Relaxed structures from a DFT study of Ga on Hf's site next to N on O's site in HfZrO4 (Pc); polar orthorhombic phase, Hf and Zr in alternate (001) planes, on the O site with 2 Hf at 2.12 to 2.24 Å and 2 Zr at 2.15 to 2.26 Å

They can include metastable forms, forms that only their symmetry keeps from distorting, and reference structures, such as a clean host or a free molecule. Many lattices were held, and may come from another functional. Learned potentials proposed many of the starting structures, and made any amorphous part.

A supercell with the defect (1 Ga, 23 Hf, 1 N, 95 O and 24 Zr atoms, charge -2), relaxed in r2SCAN:
144
Lattice="-5.2731 -10.1022 5.0861 -5.25 5.0511 -10.1482 5.2808 -5.0511 -10.1641" pbc="T T T"
Zr -0.126 -1.093 -17.859
O -1.402 -4.879 -16.484
O -1.364 0.203 -16.498
O -0.715 -2.197 -15.962
Hf 0.179 -3.863 -15.252
Hf -2.416 -1.166 -15.253
Hf -2.458 -6.254 -15.225
Ga -5.089 -8.71 -14.954
O -3.819 -5.232 -13.957
O -1.191 -4.858 -13.97
O -3.805 -0.194 -13.968
O -1.176 0.192 -13.98
O -1.911 -7.216 -13.421
O -4.559 -2.886 -13.412
O 0.687 -2.879 -13.449
O -1.932 -2.16 -13.426
O -4.515 -7.874 -13.288
Zr -2.745 -8.924 -12.678
Zr -5.413 -6.196 -12.658
Zr -0.136 -6.232 -12.699
Zr -2.768 -3.858 -12.69
Zr 2.489 -3.883 -12.718
Zr -0.133 -1.181 -12.706
Zr -2.776 1.193 -12.692
O 3.743 -5.016 -11.601
O -4.013 -10.29 -11.397
O -1.378 -9.914 -11.395
O -4.026 -5.231 -11.386
O 1.183 -5.214 -11.423
O -1.415 -4.866 -11.409
O -4.026 -0.197 -11.41
O -1.387 0.186 -11.428
O -0.712 -7.249 -10.866
O -3.349 -2.851 -10.864
O 1.91 -2.855 -10.892
O -0.723 -2.198 -10.895
O -3.319 -7.918 -10.818
O -5.957 -7.22 -10.824
O -5.974 -2.199 -10.843
O -3.31 2.15 -10.838
Hf -2.439 -11.279 -10.152
Hf -5.062 -8.924 -10.155
Hf 2.862 -6.169 -10.167
Hf 0.177 -3.876 -10.167
Hf -2.445 -1.164 -10.167
Hf 0.205 -8.93 -10.149
Hf -2.44 -6.227 -10.144
Hf -5.085 -3.877 -10.129
Hf -5.07 1.176 -10.147
N 4.108 -4.782 -9.013
O -3.817 -10.288 -8.884
O -1.181 -9.924 -8.872
O 1.406 -5.269 -8.91
O -3.82 -5.241 -8.873
O -6.457 -4.865 -8.863
O -1.197 -4.859 -8.888
O -3.822 -0.205 -8.884
O -6.45 0.181 -8.876
O -1.189 0.184 -8.916
O 3.347 -7.215 -8.352
O 0.727 -2.878 -8.382
O -1.921 -2.179 -8.37
O -4.552 2.186 -8.367
O -1.933 -12.27 -8.341
O -4.559 -7.939 -8.321
O 0.702 -7.942 -8.331
O -7.193 -7.214 -8.324
O -1.922 -7.216 -8.33
O -4.561 -2.888 -8.332
O -7.212 -2.181 -8.303
Zr 2.552 -3.9 -7.702
Zr -0.145 -11.325 -7.579
Zr -2.766 -8.923 -7.608
Zr 2.502 -8.903 -7.617
Zr -5.411 -6.233 -7.599
Zr -0.13 -6.227 -7.619
Zr -2.769 -3.865 -7.61
Zr -5.424 -1.194 -7.601
Zr -0.134 -1.191 -7.644
Zr -2.79 1.2 -7.628
Zr -8.102 -3.895 -7.54
O -9.228 -5.351 -6.36
O -1.398 0.184 -6.376
O -4.034 -10.289 -6.335
O 1.229 -10.296 -6.325
O -1.402 -9.929 -6.318
O -4.015 -5.246 -6.319
O 1.259 -5.24 -6.35
O -1.386 -4.86 -6.333
O -6.638 -4.844 -6.307
O -4.05 -0.182 -6.337
O -0.724 -12.323 -5.757
O -3.337 -7.906 -5.783
O 1.913 -7.906 -5.792
O -5.979 -7.24 -5.788
O -0.71 -7.248 -5.791
O 1.934 -2.855 -5.784
O -3.362 -2.843 -5.816
O -6.005 -2.207 -5.774
O -0.714 -2.206 -5.84
O -3.343 2.186 -5.783
O -8.691 -2.898 -5.71
Hf -2.44 -11.304 -5.068
Hf -5.083 -8.924 -5.087
Hf 0.185 -8.93 -5.081
Hf -7.743 -6.199 -5.073
Hf -2.435 -6.217 -5.07
Hf -5.071 -3.882 -5.066
Hf 0.214 -3.862 -5.085
Hf -2.439 -1.166 -5.097
O -1.195 0.192 -3.881
O -3.836 -10.283 -3.823
O -1.204 -9.883 -3.807
O -9.023 -5.215 -3.764
O -3.805 -5.227 -3.798
O -6.432 -4.866 -3.793
O -1.172 -4.876 -3.817
O -3.835 -0.203 -3.822
O -4.563 -7.931 -3.274
O -1.935 -7.217 -3.262
O -4.567 -2.88 -3.262
O 0.705 -2.881 -3.273
O -1.923 -2.206 -3.346
O -1.947 -12.207 -3.222
O -7.186 -7.223 -3.248
Zr -2.785 -8.921 -2.548
Zr -5.406 -6.237 -2.528
Zr -0.15 -6.233 -2.537
Zr -2.765 -3.84 -2.513
Zr -0.149 -1.145 -2.516
O -4.038 -10.295 -1.271
O -1.416 -4.891 -1.251
O -1.415 -9.894 -1.237
O -4.042 -5.252 -1.236
O -0.738 -2.253 -0.759
O -3.359 -7.9 -0.733
O -5.994 -7.25 -0.712
O -3.367 -2.859 -0.718
Hf -2.461 -11.28 0.009
Hf -5.088 -8.937 -0.02
Hf -2.465 -6.236 0.019
O -3.843 -10.269 1.244
O -3.828 -5.235 1.284
O -4.581 -7.931 1.793
